Relaxed surfaces of Hf2CZrN2 (P4/nmm)

Miller indices refer to the conventional cell with roughly a = 3.2 Å, c = 13.8 Å. A slab's termination, or an adsorbate's site, needn't be the most stable one. Unless it was free, the lattice is the bulk crystal's, which may come from another functional.

A (001) slab (2 C, 4 Hf, 4 N and 2 Zr atoms), relaxed in r2SCAN:
12
Lattice="3.237 0 0 0 3.237 0 0 0 26.5864" pbc="T T F"
N 0.809 0.809 7.504
Hf 2.428 2.428 7.649
C 2.428 2.428 9.787
Hf 0.809 0.809 9.862
Zr 2.428 2.428 12.097
N 0.809 0.809 12.16
N 2.428 2.428 14.427
Zr 0.809 0.809 14.489
Hf 2.428 2.428 16.725
C 0.809 0.809 16.8
Hf 0.809 0.809 18.937
N 2.428 2.428 19.082

A (001) slab with CO added as an adsorbate (9 C, 16 Hf, 16 N, 1 O and 8 Zr atoms), relaxed in r2SCAN with the first 24 atoms held:
50
Lattice="6.474 0 0 0 6.474 0 0 0 26.5864" pbc="T T F"
N 0.809 0.809 6.254
N 4.046 0.809 6.254
N 0.809 4.046 6.254
N 4.046 4.046 6.254
Hf 2.428 2.428 6.399
Hf 5.665 2.428 6.399
Hf 2.428 5.665 6.399
Hf 5.665 5.665 6.399
C 2.428 2.428 8.537
C 5.665 2.428 8.537
C 2.428 5.665 8.537
C 5.665 5.665 8.537
Hf 0.809 0.809 8.612
Hf 4.046 0.809 8.612
Hf 0.809 4.046 8.612
Hf 4.046 4.046 8.612
Zr 2.428 2.428 10.847
Zr 5.665 2.428 10.847
Zr 2.428 5.665 10.847
Zr 5.665 5.665 10.847
N 0.809 0.809 10.91
N 4.046 0.809 10.91
N 0.809 4.046 10.91
N 4.046 4.046 10.91
Zr 0.809 0.809 13.237
Zr 4.046 0.809 13.233
N 2.434 2.434 13.185
N 5.659 2.434 13.185
Zr 0.809 4.046 13.233
Zr 4.046 4.046 13.228
N 2.434 5.659 13.185
N 5.659 5.659 13.185
C 0.809 0.81 15.512
Hf 2.412 2.412 15.493
Hf 5.681 2.412 15.493
C 4.046 4.047 15.532
Hf 2.412 5.681 15.493
Hf 5.681 5.681 15.493
C 4.046 0.809 15.556
C 0.809 4.047 15.556
Hf 4.046 0.809 17.699
Hf 0.81 4.047 17.699
Hf 4.047 4.046 17.675
Hf 0.809 0.81 17.77
N 2.453 2.454 17.807
N 5.64 2.454 17.808
N 2.454 5.639 17.807
N 5.639 5.64 17.808
C 0.821 0.796 20.078
O 0.832 0.782 21.223

A (001) slab with CO added as an adsorbate (9 C, 16 Hf, 16 N, 1 O and 8 Zr atoms), relaxed in r2SCAN with the first 24 atoms held:
50
Lattice="6.474 0 0 0 6.474 0 0 0 26.5864" pbc="T T F"
N 0.809 0.809 6.254
N 4.046 0.809 6.254
N 0.809 4.046 6.254
N 4.046 4.046 6.254
Hf 2.428 2.428 6.399
Hf 5.665 2.428 6.399
Hf 2.428 5.665 6.399
Hf 5.665 5.665 6.399
C 2.428 2.428 8.537
C 5.665 2.428 8.537
C 2.428 5.665 8.537
C 5.665 5.665 8.537
Hf 0.809 0.809 8.612
Hf 4.046 0.809 8.612
Hf 0.809 4.046 8.612
Hf 4.046 4.046 8.612
Zr 2.428 2.428 10.847
Zr 5.665 2.428 10.847
Zr 2.428 5.665 10.847
Zr 5.665 5.665 10.847
N 0.809 0.809 10.91
N 4.046 0.809 10.91
N 0.809 4.046 10.91
N 4.046 4.046 10.91
Zr 0.809 0.813 13.236
Zr 4.046 0.811 13.228
N 2.432 2.427 13.188
N 5.661 2.427 13.188
Zr 0.809 4.047 13.234
Zr 4.046 4.043 13.225
N 2.432 5.667 13.186
N 5.661 5.667 13.186
C 4.046 0.815 15.531
Hf 2.408 2.43 15.493
Hf 5.685 2.43 15.493
C 0.809 4.043 15.539
C 4.046 4.044 15.545
Hf 2.413 5.657 15.498
Hf 5.679 5.657 15.498
C 0.809 0.813 15.56
Hf 4.046 0.82 17.677
Hf 4.046 4.049 17.687
N 2.507 5.685 17.748
N 5.585 5.685 17.748
Hf 0.809 0.779 17.754
N 2.439 2.42 17.82
N 5.654 2.42 17.82
Hf 0.809 4.058 17.784
C 0.809 5.357 19.667
O 0.809 6.394 20.224
